Relaxed structures from a DFT study of rutile TiO2 with 1 Al for Ti and 1 F for O in 8 formula units; lowest arrangement found, (110) film at +2% biaxial strain

They can include metastable forms, forms that only their symmetry keeps from distorting, and reference structures, such as a clean host or a free molecule. Many lattices were held, and may come from another functional. Learned potentials proposed many of the starting structures, and made any amorphous part.

A crystal, started in the rutile structure (1 Al, 1 F, 15 O and 7 Ti atoms), relaxed in PBEsol while clamped as a (110) film:
24
Lattice="4.5702 4.5646 0.014 4.6349 -4.6349 0 -4.6067 0.0311 -5.9937" pbc="T T T"
Ti 0.142 -4.427 -5.891
O 1.447 -3.127 -5.939
F 3.173 -1.397 -5.87
Ti -0.077 0.088 -5.844
Ti 2.251 2.373 -4.608
O 0.885 -0.892 -4.47
O -0.951 0.945 -4.51
O 3.693 0.893 -4.482
O 0.872 3.716 -4.508
Al 2.286 -2.305 -4.445
O 1.41 -3.191 -3.01
O 3.181 -1.418 -3.016
O 1.349 1.399 -2.997
O 3.143 3.169 -2.974
Ti 0.032 -0.143 -2.91
Ti 4.495 -0.002 -2.884
Ti 2.345 -2.426 -1.594
Ti 2.111 2.285 -1.633
O 3.725 -3.739 -1.469
O 0.877 -0.893 -1.464
O 5.498 -0.933 -1.517
O 3.67 0.9 -1.474
O 3.205 -1.412 -0.015
O 5.993 1.374 0.004

A crystal, started in the rutile structure (1 Al, 1 F, 15 O and 7 Ti atoms), relaxed in r2SCAN+rVV10 while clamped as a (110) film:
24
Lattice="4.5601 4.5532 0.0106 4.6271 -4.627 0 -4.5962 0.0343 -6.0093" pbc="T T T"
Ti 0.148 -4.425 -5.921
O 1.447 -3.124 -5.948
F 3.167 -1.399 -5.881
Ti -0.08 0.092 -5.876
Ti 2.248 2.355 -4.616
Al 2.283 -2.303 -4.455
O 0.89 -0.893 -4.48
O -0.945 0.945 -4.517
O 3.681 0.89 -4.496
O 0.864 3.707 -4.517
O 1.411 -3.184 -3.024
O 3.175 -1.418 -3.031
O 1.348 1.4 -2.998
O 3.136 3.167 -2.985
Ti 0.033 -0.136 -2.94
Ti 4.492 -0.001 -2.912
Ti 2.343 -2.413 -1.598
Ti 2.113 2.287 -1.629
O 3.715 -3.728 -1.466
O 0.873 -0.889 -1.468
O 5.489 -0.931 -1.513
O 3.664 0.899 -1.48
O 3.195 -1.409 -0.01
O 5.977 1.368 0.001

A crystal, started in the rutile structure (1 Al, 1 F, 15 O and 7 Ti atoms), relaxed in LDA while clamped as a (110) film:
24
Lattice="4.5238 4.5177 0.0113 4.597 -4.597 0 -4.5634 0.0366 -5.9511" pbc="T T T"
Ti 0.146 -4.404 -5.868
O 1.441 -3.104 -5.893
F 3.152 -1.389 -5.834
Ti -0.07 0.082 -5.823
Ti 2.234 2.327 -4.564
O -0.939 0.933 -4.463
O 3.65 0.884 -4.455
O 0.855 3.68 -4.468
Al 2.269 -2.29 -4.409
O 0.881 -0.888 -4.442
O 1.394 -3.164 -2.988
O 3.154 -1.405 -2.997
O 1.336 1.387 -2.98
O 3.109 3.139 -2.954
Ti 0.018 -0.12 -2.912
Ti 4.476 0 -2.881
Ti 2.327 -2.376 -1.573
Ti 2.101 2.255 -1.609
O 3.691 -3.702 -1.457
O 0.869 -0.883 -1.452
O 5.448 -0.929 -1.493
O 3.631 0.893 -1.463
O 3.171 -1.4 -0.019
O 5.93 1.355 0.001
